Relaxed surfaces of Ca2YNaFe2Nb2O12 (Cc)

Miller indices refer to the conventional cell with roughly a = 10.9 Å, b = 10.9 Å, c = 7.8 Å, beta = 90.3°. A slab's termination, or an adsorbate's site, needn't be the most stable one. Unless it was free, the lattice is the bulk crystal's, which may come from another functional.

A (100) slab (8 Ca, 8 Fe, 4 Na, 8 Nb, 48 O and 4 Y atoms), relaxed in r2SCAN with the first 32 atoms held:
80
Lattice="7.7253 0 0 0 10.9607 0 0 0 25.9836" pbc="T T F"
Y 4.053 2.462 11.544
Y 0.19 8.499 11.544
Fe 2.101 0.014 11.557
O 0.178 0.294 11.566
Na 0.01 2.601 11.558
O 0.207 4.909 11.649
Nb 1.994 5.417 11.577
Nb 5.857 5.544 11.577
O 4.069 6.051 11.649
Na 3.872 8.36 11.558
O 4.041 10.666 11.566
Fe 5.963 10.946 11.557
O 2.712 3.943 12.698
O 6.575 7.018 12.698
O 5.617 1.568 12.809
O 1.755 9.393 12.809
O 2.475 1.173 13.175
O 6.338 9.787 13.175
O 5.728 4.407 13.252
O 1.866 6.554 13.252
O 0.192 2.651 13.913
O 4.054 8.31 13.913
Ca 0.385 0.173 14.044
Ca 4.248 10.788 14.044
Fe 2.152 2.736 14.311
Nb 6.005 2.756 14.331
Nb 2.143 8.205 14.331
Fe 6.015 8.225 14.311
Ca 3.878 5.324 14.55
Ca 0.015 5.637 14.55
O 4.137 2.771 14.787
O 0.275 8.189 14.787
O 1.984 0.917 7.849
O 5.846 10.044 7.848
O 6.045 4.592 7.897
O 2.183 6.369 7.897
O 3.859 3.031 8.234
O 7.722 7.93 8.234
Nb 2.123 2.509 8.719
Ca 4.072 5.449 8.681
Ca 0.21 5.513 8.681
Nb 5.985 8.452 8.719
O 0.21 2.838 8.845
Fe 5.876 3.045 8.822
Fe 2.013 7.916 8.823
O 4.073 8.124 8.847
Ca 7.697 0.19 9.008
Ca 3.835 10.77 9.008
O 5.625 1.266 9.849
O 1.762 9.695 9.849
O 2.343 4.39 9.967
O 6.206 6.571 9.967
O 2.453 1.577 10.333
O 6.316 9.384 10.332
O 5.462 3.906 10.544
O 1.6 7.055 10.544
O 6.287 0.954 15.312
O 2.424 10.008 15.312
O 1.872 4.299 15.383
O 5.734 6.661 15.383
O 6.374 3.856 15.879
O 2.511 7.105 15.879
O 1.583 1.478 16.076
O 5.448 9.482 16.076
Nb 6.125 0.188 17.005
Nb 2.262 10.773 17.005
Y 0.38 3.065 17.08
Fe 2.228 5.204 17.091
O 4.134 5.429 17.099
O 0.271 5.531 17.099
Fe 6.091 5.756 17.09
Y 4.244 7.895 17.079
O 4.02 0.469 17.326
O 0.158 10.492 17.326
Na 4.178 2.93 17.413
Na 0.315 8.029 17.415
O 6.378 1.776 17.924
O 2.517 9.183 17.922
O 2.082 3.71 18.137
O 5.945 7.249 18.137

A (100) slab (8 Ca, 8 Fe, 4 Na, 8 Nb, 48 O and 4 Y atoms), relaxed in r2SCAN with the first 32 atoms held:
80
Lattice="7.7253 0 0 0 10.9607 0 0 0 25.9874" pbc="T T F"
O 3.967 2.83 11.24
O 0.104 8.131 11.24
Ca 4.161 5.307 11.371
Ca 0.298 5.654 11.371
Fe 5.928 2.745 11.638
Fe 2.065 8.216 11.638
Nb 2.055 2.725 11.659
Nb 5.918 8.236 11.659
Ca 7.653 0.156 11.877
Ca 3.791 10.805 11.877
O 0.187 2.709 12.114
O 4.05 8.252 12.114
O 5.615 1.19 12.812
O 2.412 4.398 12.794
O 6.274 6.563 12.794
O 1.752 9.771 12.812
O 2.489 1.553 13.175
O 6.352 9.407 13.175
O 5.474 3.946 13.353
O 1.612 7.015 13.353
Fe 2.101 0.014 14.409
O 0.178 0.294 14.418
Y 4.053 2.462 14.396
Na 0.01 2.601 14.41
Nb 1.994 5.417 14.429
Nb 5.857 5.544 14.429
Na 3.872 8.36 14.41
Y 0.19 8.499 14.396
O 4.041 10.666 14.418
Fe 5.963 10.946 14.409
O 0.207 4.909 14.501
O 4.069 6.051 14.501
O 6.007 3.684 7.819
O 2.144 7.276 7.819
O 1.717 1.762 8.038
O 5.58 9.199 8.038
Na 3.897 2.941 8.557
Na 0.035 8.019 8.557
O 4.083 0.493 8.656
O 0.221 10.466 8.656
Fe 5.863 5.192 8.848
O 3.961 5.438 8.825
O 0.098 5.522 8.825
Fe 2 5.768 8.848
Y 0 3.074 8.877
Y 3.863 7.886 8.877
Nb 1.962 0.177 8.96
Nb 5.824 10.783 8.96
O 6.55 1.465 9.897
O 2.688 9.495 9.898
O 1.725 3.85 10.1
O 5.587 7.11 10.101
O 6.224 4.299 10.55
O 2.361 6.661 10.55
O 1.795 0.954 10.653
O 5.657 10.006 10.653
O 2.736 3.909 15.458
O 6.599 7.052 15.458
O 5.656 1.603 15.599
O 1.793 9.358 15.599
O 5.796 4.399 16.042
O 1.933 6.562 16.043
O 2.464 1.245 16.072
O 6.327 9.715 16.072
Ca 0.367 0.2 16.961
Ca 4.229 10.76 16.96
O 0.161 2.745 17.12
Fe 2.199 3.02 17.138
Fe 6.062 7.94 17.138
O 4.024 8.215 17.119
Nb 5.953 2.509 17.241
Ca 3.96 5.432 17.233
Ca 0.097 5.528 17.233
Nb 2.091 8.45 17.24
O 4.209 3.006 17.729
O 0.347 7.954 17.729
O 1.986 4.563 18.047
O 5.848 6.397 18.047
O 6.061 0.899 18.09
O 2.199 10.06 18.09

A (001) slab (8 Ca, 8 Fe, 4 Na, 8 Nb, 48 O and 4 Y atoms), relaxed in r2SCAN with the first 29 atoms held:
80
Lattice="7.7824 0 0 -0.0639 7.7822 0 0 0 29.6121" pbc="T T F"
Ca 3.705 4.288 11.89
O 6.085 3.844 13.172
O 1.618 3.906 13.279
O 7.644 6.18 13.322
O 7.717 1.577 13.383
Nb 5.729 1.948 13.538
Nb 1.867 1.986 13.643
Fe 1.847 5.907 13.645
Fe 5.719 5.899 13.653
O 3.855 2.37 13.981
O 3.816 5.586 13.994
O 2.123 0.082 14.053
O 5.494 0.104 14.238
Na 0.026 4.029 15.416
Ca -0.051 7.549 15.374
O 1.665 2.334 15.561
O 6.25 2.324 15.612
O 6.105 5.568 15.63
O 1.658 5.659 15.584
Y 3.583 7.632 15.596
Ca 3.505 3.999 15.752
O 3.968 1.622 17.035
O 3.87 6.09 17.141
O 1.645 0.044 17.184
O 6.248 0.009 17.245
Nb 5.861 1.995 17.4
Fe 1.91 1.972 17.515
Fe 1.87 5.844 17.507
Nb 5.791 5.856 17.505
O 1.851 6.027 7.688
O 6.342 1.901 7.838
O 1.994 2.111 7.781
O 6.019 5.955 7.763
Ca 7.554 7.66 7.87
Y 3.067 0.156 8.033
Na -0.011 3.992 7.961
Ca 3.36 4.008 8.088
O 1.462 0.142 9.531
O 3.966 1.574 9.452
O 3.801 6.377 9.458
Nb 5.821 1.991 9.61
Nb 5.665 5.921 9.633
O 6.35 0.047 9.745
O 5.255 3.935 9.681
Fe 1.77 5.906 9.775
Fe 1.756 2.122 9.853
O 7.642 5.532 9.947
O 2.23 3.992 9.962
O 7.641 2.517 10.313
Na 3.704 7.763 11.548
Ca 0.146 0.051 11.568
O 5.484 5.917 11.625
O 5.476 1.588 11.724
O 2.164 1.694 11.727
O 1.987 6.079 11.673
Y -0.023 4.326 11.81
O 2.28 3.874 17.798
O 5.375 3.875 17.805
O 7.679 5.54 17.938
O 7.693 2.235 18.06
Na 3.735 7.678 19.174
O 5.411 1.487 19.408
O 2.089 6.14 19.414
O 5.454 6.188 19.375
Ca 0.133 7.666 19.36
O 2.272 1.54 19.465
Ca 3.799 4.249 19.714
Y 0.053 4.086 19.781
O 5.898 3.854 20.927
O 7.763 1.957 20.955
O 7.686 5.943 21.011
O 1.827 3.874 21.097
Nb 2.033 1.864 21.247
Nb 5.752 1.856 21.168
Fe 2.01 6.021 21.317
Fe 5.715 6.04 21.3
O 3.858 5.766 21.549
O 3.884 2.172 21.702
O 1.876 0.107 21.836
O 5.867 0.124 21.834

A (110) slab (8 Ca, 8 Fe, 4 Na, 8 Nb, 48 O and 4 Y atoms, net moment 0.3 μB), relaxed in r2SCAN with the first 31 atoms held:
80
Lattice="7.7253 0 0 0.0874 7.7819 0 0 0 29.4388" pbc="T T F"
O 3.967 1.577 13.187
O 2.412 3.785 13.168
O 4.069 6.161 13.196
O 6.575 7.586 13.248
Fe 5.928 1.8 13.528
Nb 5.857 5.753 13.506
Nb 2.055 1.8 13.556
Nb 1.994 5.663 13.596
O 0.187 2.113 13.888
O 5.474 3.863 13.882
O 0.207 5.357 14.007
O 1.866 7.653 13.968
O 2.712 5.42 15.432
Ca 7.653 0.147 15.534
O 5.615 1.539 15.458
O 2.489 2.052 15.456
O 5.728 6.141 15.493
Na 7.735 3.667 15.582
Y 4.053 3.558 15.67
Ca 3.878 7.709 15.756
O 1.84 7.645 17.148
O 0.178 2.048 17.225
O 5.617 3.827 17.196
O 0.192 5.374 17.205
Fe 2.101 1.844 17.417
Fe 5.963 1.824 17.437
Fe 2.152 5.716 17.425
Nb 6.005 5.744 17.425
O 4.041 1.633 17.643
O 4.137 6.079 17.734
O 6.439 7.646 17.661
O 2.301 1.844 7.66
O 2.624 5.251 7.682
O 5.858 6.274 7.691
O 5.544 1.622 7.803
Na 0.573 3.748 7.833
Ca 7.507 0.263 7.952
Y 3.763 3.379 8.072
Ca 3.892 7.714 8.065
O 0.037 2.101 9.41
O 1.674 7.583 9.417
O 5.442 3.847 9.479
O 0.133 5.322 9.465
Fe 2.151 5.655 9.475
Nb 5.944 5.727 9.455
Fe 1.964 1.715 9.615
Fe 5.868 1.848 9.69
O 3.964 1.608 9.894
O 2.39 3.713 9.938
O 4.078 6.138 9.888
O 6.378 7.647 9.939
Ca 0.3 3.715 11.254
Y 0.215 7.656 11.414
Ca 4.173 3.514 11.535
Na 3.987 7.731 11.499
O 6.209 2.168 11.616
O 1.624 1.521 11.667
O 6.315 5.376 11.684
O 1.66 5.976 11.742
O 2.447 3.808 17.852
Ca 0.402 3.725 19.017
Y 0.091 0.17 19.203
O 6.396 2.128 19.408
Ca 4.215 3.495 19.371
O 6.36 5.332 19.439
Na 4.153 0.019 19.465
O 1.811 1.583 19.497
O 1.622 6.13 19.533
O 6.415 7.627 20.921
O 2.279 3.866 21.022
O 4.109 1.842 21.2
Nb 2.143 1.811 21.32
Fe 6.124 1.892 21.284
Nb 6.07 5.665 21.269
Nb 2.055 5.806 21.285
O 4.164 5.874 21.286
O 5.978 3.855 21.653
O 0.34 1.972 21.794
O 2.243 7.698 21.767
O 0.316 5.663 21.968

A (310) slab (12 Ca, 12 Fe, 6 Na, 12 Nb, 72 O and 6 Y atoms), relaxed in r2SCAN with the first 46 atoms held:
120
Lattice="7.7253 0 0 0.0874 17.3445 0 0 0 26.3197" pbc="T T F"
O 6.352 9.347 11.141
O 1.778 0.621 11.335
O 3.967 2.496 11.403
O 2.712 15.313 11.642
O 6.274 6.53 11.687
O 0.178 11.495 11.731
Nb 2.055 2.53 11.833
Fe 5.928 2.542 11.807
Fe 2.101 11.226 11.812
Fe 5.963 11.199 11.821
O 4.041 10.937 11.919
O 5.728 15.93 12.019
O 1.612 7.136 12.072
O 0.187 2.66 12.27
O 2.412 4.478 12.376
O 5.617 13.098 12.504
Na 3.872 8.747 12.646
Y 0.19 8.875 12.588
Ca 7.653 0.165 12.858
O 5.474 4.227 13.05
O 2.475 12.84 12.976
Ca 3.878 17.213 12.958
O 0.192 14.476 13.205
O 5.615 1.442 13.415
O 4.069 6.589 13.468
O 1.755 10.125 13.503
O 2.489 1.902 13.643
Nb 1.994 5.964 13.601
Nb 5.857 6.084 13.561
Fe 2.152 14.683 13.556
Nb 6.005 14.708 13.569
O 6.338 10.616 13.724
O 0.207 5.506 13.832
O 4.137 14.869 13.995
Ca 0.385 12.169 14.119
O 6.575 7.839 14.153
Ca 4.248 11.841 14.229
O 1.84 16.531 14.174
Y 4.053 3.152 14.511
Na 7.735 3.289 14.48
O 6.439 16.302 14.633
O 1.866 7.575 14.827
O 4.054 9.451 14.894
O 2.712 4.923 15.133
O 0.178 1.105 15.223
O 6.362 13.484 15.178
O 6.038 2.326 7.849
O 4.046 12.832 7.956
O 2.031 10.939 8.069
O 0.325 4.204 8.177
Fe 5.809 4.083 8.334
Nb 2.139 12.733 8.343
O 0.107 12.891 8.305
O 3.911 4.074 8.378
O 5.808 9.122 8.522
O 1.582 0.385 8.618
Fe 2.133 4.453 8.551
Fe 5.908 13.021 8.555
Na 3.964 1.791 8.968
Y 0.027 2.062 9.039
O 5.82 6.017 9.037
O 2.36 14.789 8.973
Ca 7.761 10.308 9.368
Ca 3.939 10.218 9.493
O 5.615 14.584 9.608
O 2.266 5.897 9.696
O 0.209 7.733 9.731
Nb 5.951 7.767 9.75
O 5.679 11.827 9.935
Nb 2.042 16.438 9.853
O 4.16 16.921 9.851
O 1.753 3.153 10.006
O 2.357 12.413 10.197
O 0.165 15.981 10.201
Nb 5.935 16.421 10.224
O 6.246 3.631 10.253
Fe 2.094 7.678 10.27
O 4.039 7.946 10.303
Ca 0.106 5.317 10.445
O 6.451 0.864 10.59
Ca 4.251 5.015 10.749
O 1.86 9.604 10.707
Na 0.261 13.712 10.88
Y 3.961 13.64 11.032
Fe 6.024 9.358 15.17
Fe 2.06 0.673 15.313
Fe 5.954 0.832 15.287
Nb 2.121 9.459 15.361
O 3.989 0.682 15.487
O 5.755 5.624 15.527
O 2.28 11.554 15.486
O 0.239 9.51 15.796
O 5.527 2.839 16.012
Ca 0.062 6.955 16.219
Na 3.966 15.77 16.225
Y 0.154 16.086 16.467
Ca 4.005 7.07 16.629
O 4.375 12.407 16.634
O 2.058 14.515 16.641
O 0.143 4.351 16.879
O 0.337 12.361 16.874
Fe 2.055 4.611 16.956
O 5.613 8.918 17.021
Nb 2.254 12.704 16.992
O 1.694 0.041 17.105
O 6.308 0.251 17.149
Nb 6.26 13.002 17.13
O 2.607 2.864 17.174
O 2.635 9.26 17.187
Nb 6.014 4.309 17.282
O 1.99 6.329 17.431
Ca 0.324 1.865 17.532
Ca 4.375 1.514 17.678
O 6.46 14.683 17.735
Y 4.355 10.463 17.919
Na 0.25 10.268 17.996
O 5.172 5.697 18.079
O 6.052 2.946 18.537
O 6.086 11.679 18.479
O 2.597 11.874 18.585

A (111) slab (8 Ca, 8 Fe, 4 Na, 8 Nb, 48 O and 4 Y atoms), relaxed in r2SCAN with the first 32 atoms held:
80
Lattice="7.7824 0 0 -0.1507 11.0261 0 0 0 26.2011" pbc="T T F"
O 0.059 8.485 11.264
Ca 4.257 5.589 11.71
O 0.118 2.329 11.917
Fe 2.043 2.762 11.877
Fe 5.915 2.75 11.877
O 3.946 3.224 11.853
Na -0.047 5.331 11.929
Nb 1.9 8.173 11.938
Fe 5.852 8.27 11.872
Ca 7.486 10.921 12.063
Na 3.965 10.985 12.067
O 3.794 8.183 12.46
O 6.097 6.642 13.013
O 1.512 6.685 12.984
O 2.407 1.22 13.102
O 5.732 1.251 13.099
O 1.514 9.481 13.44
O 6.144 3.922 13.54
O 6.117 9.413 13.459
O 1.677 3.892 13.659
O 3.906 5.51 14.115
Ca 4.056 2.677 14.264
O 0.151 0.477 14.486
Y 7.689 2.645 14.451
Nb 2.058 0.018 14.61
Fe 5.978 0.028 14.617
Nb 5.895 5.547 14.625
Nb 2.033 5.501 14.727
Y 4.115 8.44 14.728
O 3.828 10.623 14.706
Ca -0.033 8.343 14.944
O 0.045 5.657 15.097
O 2.384 6.689 7.699
O 2.081 3.71 8.111
O 5.885 3.71 8.275
O 6.02 9.313 8.267
O 1.579 9.433 8.337
O 4.006 0.107 8.683
Ca 3.839 7.998 8.728
Nb 1.988 5.363 8.9
O 0.02 5.863 8.941
Y -0.027 8.035 9.093
Fe 5.967 5.273 9.231
Y 4.033 3.01 9.328
Nb 2.011 10.931 9.346
Nb 5.768 10.887 9.27
O 0.073 0.289 9.376
O 3.95 5.26 9.431
Ca 0.055 2.833 9.504
O 2.23 1.73 10.069
O 5.687 1.663 10.139
O 5.644 7.244 10.177
O 2.222 7.306 10.288
O 1.692 4.358 10.712
O 6.15 4.333 10.837
O 5.577 10.033 10.863
O 2.249 10.088 10.935
O 2.273 7.407 15.417
O 2.282 1.822 15.638
O 5.75 1.73 15.651
O 5.646 7.203 15.656
O 5.733 4.468 16.229
O 1.603 10.046 16.235
O 5.987 9.789 16.27
O 2.213 4.795 16.424
Fe 2.007 8.375 17.075
Fe 5.874 2.622 17.328
O 0.202 3.152 17.315
O 0.301 7.828 17.337
Nb 2.093 2.567 17.381
Ca 7.544 5.549 17.422
Fe 5.742 8.115 17.406
O 3.806 8.654 17.427
Ca 4.165 10.996 17.366
Na 4.138 5.373 17.665
Na 7.606 10.983 17.66
O 3.846 3.093 17.771
O 2.061 1.012 18.253
O 5.9 1.158 18.332
O 5.831 6.653 18.398

A (11-1) slab (8 Ca, 8 Fe, 4 Na, 8 Nb, 48 O and 4 Y atoms), relaxed in r2SCAN with the first 32 atoms held:
80
Lattice="7.7824 0 0 -0.0228 10.9039 0 0 0 25.9873" pbc="T T F"
O 0.118 0.129 11.197
O 3.858 5.036 11.533
Nb 1.964 5.557 11.527
Y 7.666 8.497 11.494
Ca 4.034 8.684 11.527
Fe 2.043 0.166 11.63
Fe 5.915 0.166 11.618
Fe 5.916 5.623 11.625
Ca 0.031 2.55 11.676
Y 4.179 2.766 11.774
O 0.123 6.23 11.845
O 3.946 0.187 12.092
O 1.654 9.279 12.746
O 1.578 4.046 12.824
O 6.181 4.028 12.756
O 6.121 9.398 12.778
O 6.104 1.365 13.163
O 1.657 1.333 13.26
O 5.581 6.753 13.292
O 2.336 6.656 13.363
O 3.892 2.772 13.957
Na 7.736 0.095 14.199
Na 4.029 5.408 14.339
Ca 7.55 5.413 14.275
Nb 2.01 8.199 14.348
Nb 1.971 2.865 14.379
Fe 5.892 2.857 14.389
Nb 5.872 8.301 14.394
O 3.884 8.812 14.361
Ca 4.257 0.312 14.458
O 0.022 7.828 14.501
O 0.065 2.985 14.839
O 5.925 1.249 7.863
O 5.875 6.713 7.88
O 2.035 1.148 8.026
O 2.048 6.598 8.006
O 3.898 8.575 8.432
O 3.921 3.337 8.511
Na 7.752 5.689 8.587
O 0.106 2.88 8.749
Na 4.049 10.836 8.685
Nb 5.897 2.788 8.837
Nb 2.074 2.706 8.889
Ca 4.193 5.733 8.931
Nb 2.138 8.168 8.913
Fe 5.858 8.169 8.903
Ca 7.718 10.876 8.936
O 0.166 8.565 9.027
O 6.011 4.498 9.866
O 1.692 4.615 9.939
O 5.792 9.873 10.037
O 2.259 9.93 10.067
O 5.738 1.877 10.46
O 2.305 2.038 10.608
O 5.629 7.245 10.591
O 2.428 7.265 10.596
O 2.306 4.504 15.393
O 1.438 9.967 15.426
O 6.165 9.98 15.361
O 5.665 4.473 15.457
O 2.328 1.772 15.99
O 5.603 1.728 16.075
O 5.624 7.386 16.088
O 2.177 7.455 16.117
O 0.013 5.782 16.864
O 3.811 10.655 16.873
Fe 5.967 0.013 17.008
Fe 2.009 5.471 17.033
Nb 1.857 10.848 16.971
Ca 3.96 3.203 17.111
Fe 5.785 5.485 17.052
Ca 7.748 8.125 17.058
Y 7.683 3.058 17.166
O 0.149 0.765 17.427
Y 3.98 8.312 17.397
O 3.891 5.976 17.538
O 1.805 3.866 17.939
O 5.889 9.339 17.999
O 5.942 3.933 18.076
O 1.856 9.34 18.065
